Relaxed structures from a DFT study of interstitial Cu at the Ga core of the 90° Shockley partial in GaAs (F-43m)

They can include metastable forms and reference structures, such as a clean host or a free molecule. Learned potentials proposed many of the starting structures, and made any amorphous part.

The defect in the dipole's cell (As288CuGa288, charge +2, net moment 1 μB), relaxed in r2SCAN:
577
Lattice="19.6274 -19.6999 0.0151 21.968 19.6999 -0.0305 0 0 16.0337" pbc="T T T"
As 20.428 -16.823 0.012
Ga 22.714 -15.987 0.017
As 15.68 -13.533 0.011
As 22.619 -13.534 0.01
Ga 17.999 -12.71 0.013
Ga 24.896 -12.67 0.007
As 10.981 -10.259 0.022
As 17.969 -10.25 0.007
As 24.877 -10.231 0.001
Ga 20.288 -9.434 0.006
As 20.325 -6.976 0.003
As 27.202 -6.991 -0.002
Ga 22.642 -6.153 0
Ga 29.505 -6.201 0.018
Ga 8.598 -6.14 0.017
As 8.507 -3.672 0.021
As 22.765 -3.693 -0.004
As 29.562 -3.745 0.011
Ga 3.807 -2.869 0.016
Ga 1.097 0.42 0.022
As 35.445 2.825 0.003
As 21.147 2.873 -0.009
Ga 23.481 3.71 -0.009
Ga 37.756 3.71 -0.011
Ga 16.679 3.769 -0.007
As 30.603 6.101 0.03
As 16.717 6.199 0.003
As 23.586 6.164 -0.004
Ga 19.017 6.999 -0.004
Ga 25.917 6.975 0.001
Ga 32.94 6.951 0
As 12.136 9.421 -0.009
As 19.028 9.443 0.001
As 25.95 9.437 -0.002
Ga 14.435 10.212 0.027
Ga 21.326 10.267 -0.007
Ga 28.276 10.253 0.01
As 21.283 12.721 -0.01
As 28.246 12.721 -0.005
Ga 16.69 13.466 -0.009
Ga 23.585 13.542 -0.012
As 23.473 15.998 -0.021
Ga 18.848 16.799 -0.02
As 3.443 -0.417 0.082
Ga 7.837 0.464 0.074
Ga 14.011 0.63 0.128
Ga 30.589 3.616 0.084
As 14.405 12.647 0.069
Ga 31.873 -3.017 0.215
As 32.43 -0.628 0.724
Ga 11.358 0.602 1.563
As 34.723 -0.618 1.741
As 12.246 -3.615 1.884
As 28.791 -0.477 1.946
Ga 24.331 0.426 1.928
As 10.944 2.981 1.942
As 16.981 -16.816 2.012
Ga 19.283 -15.982 2.018
As 19.168 -13.531 2.014
As 26.04 -13.493 1.997
Ga 14.472 -12.75 2.017
Ga 21.471 -12.71 2.014
As 14.467 -10.267 2.01
As 21.438 -10.257 2.008
As 28.305 -10.248 1.994
Ga 30.616 -9.501 2.005
Ga 9.815 -9.407 2.031
Ga 16.801 -9.439 2.014
Ga 23.739 -9.43 2.009
As 30.606 -7.077 2.009
As 16.842 -6.968 2.015
As 23.769 -6.98 2.004
As 9.824 -6.914 2.02
Ga 19.18 -6.156 2.008
Ga 26.074 -6.176 2
Ga 12.178 -6.101 1.953
As 5.023 -3.672 2.027
As 19.308 -3.694 2.01
As 26.167 -3.72 1.995
Ga 35.105 -3.036 2.008
Ga 21.647 -2.86 1.997
Ga 28.471 -2.934 2.011
Ga 14.669 -2.838 1.969
As 15.118 -0.396 2.024
As 21.972 -0.412 1.977
Ga 17.457 0.43 1.991
Ga 39.269 0.432 1.971
As 4.233 2.876 2.005
As 17.717 2.877 2.002
As 24.64 2.872 1.984
Ga 34.156 3.57 2.008
Ga 20.032 3.705 1.998
Ga 27.013 3.668 1.995
Ga 6.476 3.774 1.985
Ga 13.224 3.817 1.992
As 27.09 6.137 1.999
As 34.102 6.071 1.995
As 13.268 6.234 2.006
As 20.132 6.158 2.001
Ga 29.438 6.937 2.04
Ga 8.693 7.028 1.962
Ga 15.578 6.987 2.012
Ga 22.443 6.989 2
As 15.582 9.42 2.026
As 22.475 9.446 2
As 29.461 9.424 2.015
Ga 17.874 10.241 2.007
Ga 24.79 10.27 2.001
As 17.832 12.687 2.006
As 24.762 12.731 1.995
Ga 20.117 13.523 1.996
Ga 27.079 13.564 2.002
As 20.004 15.976 1.983
Ga 22.283 16.815 1.981
As 21.956 19.272 1.986
Ga 32.891 -6.301 2.116
Ga 7.341 -2.802 2.064
Ga 4.631 0.43 2.071
As 31.71 2.769 2.137
As 32.854 -3.871 2.24
As 7.027 -0.342 2.213
Ga 31.034 0.395 2.453
As 11.794 -0.417 3.74
Ga 11.158 -2.819 3.931
As 38.075 -0.431 3.914
Ga 27.646 0.404 3.9
Ga 35.691 0.414 3.879
As 20.436 -16.823 4.02
Ga 22.723 -15.989 4.028
As 15.676 -13.545 4.016
As 22.615 -13.541 4.018
Ga 17.998 -12.718 4.016
Ga 24.901 -12.713 4.018
As 10.982 -10.27 4.028
As 17.971 -10.259 4.013
As 24.863 -10.27 4.011
Ga 27.157 -9.473 4.004
Ga 13.306 -9.405 4.009
Ga 20.289 -9.441 4.012
As 20.328 -6.983 4.008
As 27.158 -7.042 4.007
As 13.327 -6.915 3.992
Ga 29.467 -6.333 4.012
Ga 22.641 -6.155 4.006
Ga 15.68 -6.116 4.013
Ga 8.666 -6.025 4.031
As 29.46 -3.919 4
As 36.237 -3.768 4.031
As 22.761 -3.7 3.999
As 15.776 -3.642 4.02
As 8.681 -3.51 4.036
Ga 3.781 -2.88 4.021
Ga 18.161 -2.851 4.006
Ga 25.076 -2.879 3.996
As 3.439 -0.425 4.022
As 18.486 -0.403 4.038
As 25.347 -0.426 3.968
Ga 1.119 0.424 3.996
Ga 20.854 0.425 3.999
As 28.151 2.826 4.022
As 14.296 2.89 3.976
As 21.155 2.872 3.998
As 35.416 2.856 3.996
As 7.564 3.003 4.004
Ga 16.599 3.7 4.006
Ga 23.491 3.703 3.991
Ga 37.753 3.698 3.979
Ga 9.829 3.843 3.989
As 16.687 6.148 4.013
As 23.598 6.164 3.998
As 9.843 6.259 3.959
Ga 32.941 6.937 4.009
Ga 12.139 7.027 4.01
Ga 18.99 6.968 4.005
Ga 25.929 6.985 4
As 12.132 9.449 4.01
As 19.014 9.417 4.006
As 25.97 9.454 4
Ga 14.442 10.199 4.039
Ga 21.313 10.252 4.004
Ga 28.3 10.291 4.011
As 21.273 12.707 4
As 28.302 12.778 4.001
Ga 16.69 13.483 4.018
Ga 23.573 13.531 3.997
As 23.455 15.985 3.987
Ga 18.851 16.818 3.98
Ga 14.078 0.437 4.062
Ga 30.572 3.608 4.132
As 30.597 6.094 4.073
As 14.424 12.625 4.078
Ga 31.669 -3.044 4.243
Ga 8.059 0.618 4.295
As 31.153 -0.64 4.771
Ga 10.29 0.608 5.358
As 28.85 -0.625 5.759
As 34.777 -0.482 5.927
Ga 39.246 0.42 5.928
As 10.945 2.924 5.924
As 16.959 -16.825 6.017
Ga 19.268 -15.995 6.022
As 19.159 -13.54 6.023
As 26.04 -13.499 6.033
Ga 14.509 -12.708 6.021
Ga 21.465 -12.72 6.024
As 21.43 -10.266 6.019
As 28.307 -10.251 6.009
As 14.487 -10.24 6.009
Ga 30.61 -9.48 6.032
Ga 9.817 -9.405 6.031
Ga 16.815 -9.425 6.013
Ga 23.73 -9.442 6.014
As 30.604 -7.053 6.039
As 16.853 -6.962 6.005
As 23.755 -6.994 6.013
As 9.826 -6.912 6.031
Ga 19.187 -6.152 6.007
Ga 26.06 -6.206 6.014
Ga 12.172 -6.073 6.013
As 26.127 -3.76 6.01
As 4.995 -3.705 6.016
As 19.314 -3.694 5.999
As 12.229 -3.581 6.016
Ga 28.426 -3.029 5.985
Ga 21.652 -2.862 6.002
Ga 35.079 -2.945 6.018
Ga 7.296 -2.818 6.024
Ga 14.641 -2.792 6.049
As 21.972 -0.415 5.998
Ga 24.299 0.438 5.986
As 4.225 2.879 6.019
As 17.705 2.867 6.009
As 24.621 2.881 6.003
Ga 13.232 3.734 5.988
Ga 20.024 3.693 6.001
Ga 26.979 3.696 5.998
Ga 34.236 3.687 6.038
Ga 6.482 3.764 6.032
As 20.128 6.15 6.007
As 34.156 6.149 6.012
As 13.26 6.174 5.995
As 27.078 6.157 6.012
Ga 8.7 7.017 5.982
Ga 15.561 6.968 6.02
Ga 22.441 6.978 6.002
Ga 29.422 6.967 6.048
As 15.577 9.405 6.039
As 22.471 9.435 6.005
As 29.457 9.444 6.023
Ga 17.873 10.224 6.011
Ga 24.786 10.254 6.004
As 17.841 12.668 6.01
As 24.751 12.714 5.999
Ga 20.118 13.529 6.002
Ga 27.065 13.539 5.999
As 20.005 15.986 5.989
Ga 22.286 16.824 5.99
As 21.973 19.284 5.966
Ga 32.9 -6.29 6.092
As 6.746 -0.404 6.096
Ga 4.463 0.419 6.056
Ga 17.339 0.424 6.06
As 32.867 -3.858 6.172
As 14.948 -0.341 6.187
As 31.909 2.822 6.151
Ga 32.551 0.441 6.46
As 10.182 -0.404 7.643
Ga 10.809 -2.794 7.918
As 25.503 -0.421 7.928
Ga 27.899 0.417 7.892
Ga 35.93 0.389 7.882
Ga 9.864 3.78 7.934
As 20.427 -16.825 8.03
Ga 22.713 -15.991 8.031
As 15.68 -13.534 8.029
As 22.621 -13.536 8.029
Ga 17.999 -12.709 8.028
Ga 24.901 -12.675 8.023
As 10.981 -10.257 8.039
As 17.969 -10.249 8.023
As 24.877 -10.235 8.021
Ga 13.314 -9.425 8.016
Ga 20.287 -9.432 8.021
Ga 27.182 -9.44 8.016
As 20.324 -6.974 8.017
As 27.202 -6.993 8.021
As 13.356 -6.95 7.993
Ga 22.641 -6.151 8.016
Ga 29.505 -6.201 8.035
Ga 8.592 -6.13 8.035
Ga 15.703 -6.145 8.013
As 36.228 -3.795 8.005
As 8.499 -3.671 8.036
As 15.832 -3.686 8.005
As 22.763 -3.691 8.01
As 29.562 -3.744 8.028
Ga 3.804 -2.871 8.032
Ga 18.193 -2.869 8.01
Ga 25.084 -2.863 8.006
As 18.542 -0.426 8.003
As 38.227 -0.438 7.967
Ga 1.098 0.418 8.038
Ga 20.862 0.425 7.991
As 35.446 2.824 8.021
As 7.627 2.881 8.004
As 21.148 2.873 8.007
As 28.187 2.855 7.98
As 14.37 3.003 8.008
Ga 23.48 3.71 8.006
Ga 37.756 3.709 8.006
Ga 16.654 3.76 8.012
As 30.603 6.102 8.047
As 9.843 6.208 7.972
As 16.717 6.191 8.02
As 23.586 6.163 8.012
Ga 12.139 6.99 7.995
Ga 19.013 6.996 8.012
Ga 25.916 6.974 8.017
Ga 32.939 6.953 8.017
As 12.135 9.416 8.005
As 19.027 9.44 8.018
As 25.948 9.435 8.014
Ga 14.432 10.21 8.042
Ga 21.324 10.266 8.01
Ga 28.273 10.254 8.027
As 21.281 12.72 8.007
As 28.245 12.719 8.011
Ga 16.689 13.465 8.007
Ga 23.583 13.541 8.004
As 23.47 15.996 7.995
Ga 18.849 16.798 7.997
As 3.441 -0.419 8.092
Ga 7.899 0.405 8.074
Ga 30.588 3.617 8.101
As 14.405 12.646 8.085
Ga 31.872 -3.017 8.232
Ga 13.905 0.621 8.264
As 32.43 -0.628 8.741
Ga 11.658 0.597 9.284
As 34.723 -0.619 9.758
As 12.241 -3.575 9.869
Ga 24.337 0.428 9.941
As 10.993 2.915 9.896
As 16.981 -16.817 10.03
Ga 19.282 -15.982 10.034
As 19.168 -13.531 10.03
As 26.046 -13.505 10.013
Ga 14.471 -12.749 10.033
Ga 21.47 -12.71 10.028
As 14.468 -10.266 10.026
As 21.437 -10.256 10.024
As 28.31 -10.269 10.015
Ga 30.614 -9.504 10.018
Ga 9.817 -9.398 10.047
Ga 16.801 -9.438 10.029
Ga 23.737 -9.429 10.024
As 30.605 -7.08 10.024
As 16.843 -6.969 10.029
As 23.767 -6.978 10.02
As 9.829 -6.904 10.032
Ga 19.179 -6.155 10.024
Ga 26.073 -6.173 10.018
Ga 12.177 -6.063 9.961
As 5.019 -3.677 10.044
As 19.31 -3.695 10.023
As 26.165 -3.717 10.012
Ga 35.105 -3.037 10.024
Ga 21.648 -2.858 10.012
Ga 28.469 -2.933 10.028
Ga 14.685 -2.814 9.987
As 28.788 -0.476 9.962
As 15.222 -0.401 10.049
As 21.984 -0.411 9.987
Ga 17.514 0.419 10.03
Ga 39.271 0.431 9.99
As 4.232 2.872 10.02
As 17.728 2.873 10.013
As 24.642 2.874 9.999
Ga 34.155 3.571 10.025
Ga 20.033 3.705 10.014
Ga 27.014 3.67 10.012
Ga 6.479 3.758 9.971
Ga 13.226 3.834 9.981
As 27.091 6.138 10.015
As 34.102 6.071 10.012
As 13.277 6.246 10.016
As 20.135 6.158 10.016
Ga 8.707 6.999 9.978
Ga 15.584 6.994 10.023
Ga 22.444 6.99 10.016
As 15.585 9.425 10.041
As 22.475 9.446 10.016
As 29.464 9.428 10.031
Ga 17.876 10.245 10.023
Ga 24.79 10.269 10.017
As 17.833 12.69 10.023
As 24.76 12.73 10.012
Ga 20.118 13.525 10.012
Ga 27.077 13.561 10.018
As 20.005 15.977 10.001
Ga 22.284 16.815 9.998
As 21.96 19.272 10.005
Ga 32.89 -6.302 10.131
Ga 7.338 -2.812 10.079
Ga 4.625 0.425 10.08
Ga 29.439 6.94 10.057
As 7.009 -0.356 10.204
As 31.709 2.77 10.154
As 32.853 -3.873 10.256
Ga 31.032 0.396 10.469
As 11.779 -0.376 11.624
Ga 11.179 -2.769 11.926
As 38.074 -0.431 11.931
Ga 27.646 0.405 11.918
Ga 35.69 0.414 11.896
Ga 9.849 3.765 11.89
As 20.436 -16.823 12.037
Ga 22.722 -15.987 12.038
As 15.676 -13.545 12.032
As 22.614 -13.54 12.033
Ga 17.997 -12.718 12.032
Ga 24.901 -12.714 12.024
As 10.983 -10.267 12.043
As 17.971 -10.259 12.029
As 24.863 -10.271 12.025
Ga 27.159 -9.478 12.017
Ga 13.305 -9.398 12.021
Ga 20.288 -9.44 12.028
As 20.327 -6.983 12.024
As 27.158 -7.046 12.022
As 13.327 -6.907 11.997
Ga 29.467 -6.334 12.028
Ga 22.64 -6.153 12.022
Ga 15.684 -6.122 12.03
Ga 8.672 -6.019 12.043
As 29.459 -3.92 12.016
As 36.236 -3.768 12.048
As 15.787 -3.653 12.03
As 22.76 -3.698 12.016
As 8.697 -3.504 12.045
Ga 3.783 -2.883 12.037
Ga 18.171 -2.856 12.025
Ga 25.076 -2.875 12.013
As 3.445 -0.426 12.041
As 25.346 -0.422 11.986
Ga 1.122 0.424 12.017
Ga 14.076 0.416 12.023
Ga 20.898 0.426 12.023
As 28.151 2.827 12.039
As 14.302 2.884 11.968
As 21.164 2.876 12.013
As 35.416 2.856 12.013
As 7.559 3.001 12.018
Ga 16.602 3.699 12.007
Ga 23.497 3.707 12.008
Ga 37.753 3.698 11.996
As 16.692 6.149 12.024
As 9.86 6.203 11.979
As 23.602 6.167 12.015
Ga 32.941 6.938 12.025
Ga 12.141 7.027 12.011
Ga 18.994 6.97 12.018
Ga 25.932 6.987 12.017
As 12.128 9.448 12.025
As 19.017 9.419 12.022
As 25.972 9.457 12.017
Ga 21.315 10.253 12.02
Ga 28.303 10.294 12.026
As 21.274 12.708 12.016
As 28.306 12.78 12.016
Ga 16.689 13.482 12.034
Ga 23.575 13.531 12.013
As 23.455 15.986 12.005
Ga 18.85 16.818 11.997
As 18.553 -0.413 12.058
Ga 30.572 3.609 12.149
As 30.598 6.095 12.089
Ga 14.441 10.198 12.052
As 14.422 12.624 12.094
Ga 31.668 -3.045 12.259
Ga 7.957 0.613 12.292
As 31.152 -0.641 12.787
Ga 10.24 0.587 13.218
As 28.849 -0.625 13.777
As 34.776 -0.482 13.943
Ga 39.245 0.42 13.946
As 16.959 -16.825 14.034
Ga 19.268 -15.994 14.039
As 19.158 -13.54 14.04
As 26.038 -13.489 14.046
Ga 14.508 -12.707 14.036
Ga 21.463 -12.719 14.039
As 21.429 -10.265 14.035
As 28.311 -10.262 14.019
As 14.486 -10.239 14.022
Ga 30.611 -9.481 14.048
Ga 9.819 -9.406 14.047
Ga 16.816 -9.428 14.031
Ga 23.729 -9.441 14.028
As 16.855 -6.966 14.023
As 23.755 -6.993 14.028
As 9.83 -6.911 14.044
Ga 19.189 -6.155 14.027
Ga 26.059 -6.204 14.027
Ga 12.178 -6.076 14.021
As 26.127 -3.759 14.025
As 4.999 -3.704 14.034
As 19.318 -3.698 14.02
As 12.239 -3.579 14.012
Ga 28.425 -3.029 14.001
Ga 21.656 -2.863 14.022
Ga 35.078 -2.945 14.034
Ga 7.31 -2.841 14.03
As 21.987 -0.416 14.03
Ga 17.398 0.432 14.049
Ga 24.309 0.439 14.012
As 4.226 2.884 14.034
As 17.711 2.876 14.017
As 24.624 2.883 14.022
As 10.977 2.977 13.955
Ga 20.033 3.7 14.015
Ga 26.981 3.698 14.017
Ga 6.478 3.781 14.041
Ga 13.281 3.791 13.964
As 34.155 6.149 14.028
As 13.274 6.216 14.008
As 20.131 6.155 14.023
As 27.08 6.158 14.029
Ga 8.705 7.003 13.984
Ga 15.581 6.986 14.028
Ga 22.445 6.981 14.019
As 22.473 9.438 14.022
As 29.458 9.446 14.039
Ga 17.879 10.231 14.026
Ga 24.789 10.256 14.021
As 17.843 12.673 14.026
As 24.753 12.716 14.016
Ga 20.12 13.532 14.018
Ga 27.068 13.539 14.014
As 20.006 15.988 14.006
Ga 22.287 16.826 14.007
As 21.973 19.285 13.984
As 30.604 -7.054 14.055
Ga 32.899 -6.291 14.109
Ga 14.655 -2.816 14.057
As 6.744 -0.421 14.132
As 15.008 -0.362 14.128
Ga 4.452 0.427 14.08
Ga 34.235 3.687 14.055
Ga 29.423 6.968 14.065
As 15.583 9.418 14.054
As 32.866 -3.858 14.189
As 31.909 2.822 14.168
Ga 32.55 0.44 14.476
Cu 11.836 1.067 15.181
As 10.138 -0.499 15.725
Ga 27.902 0.417 15.912
Ga 35.929 0.39 15.898
Ga 13.315 -9.43 16.031
Ga 27.181 -9.437 16.023
As 13.356 -6.954 16.007
Ga 15.704 -6.152 16.032
As 36.227 -3.794 16.022
As 15.833 -3.691 16.024
Ga 10.858 -2.887 15.962
Ga 18.196 -2.873 16.028
Ga 25.086 -2.864 16.024
As 18.53 -0.426 16.025
As 25.508 -0.423 15.952
As 38.225 -0.438 15.983
Ga 20.86 0.426 16.015
As 7.619 2.918 16.025
As 28.188 2.855 15.998
As 14.365 3.036 16.023
Ga 9.858 3.814 15.971
As 9.842 6.233 15.993
Ga 12.145 6.997 16.018
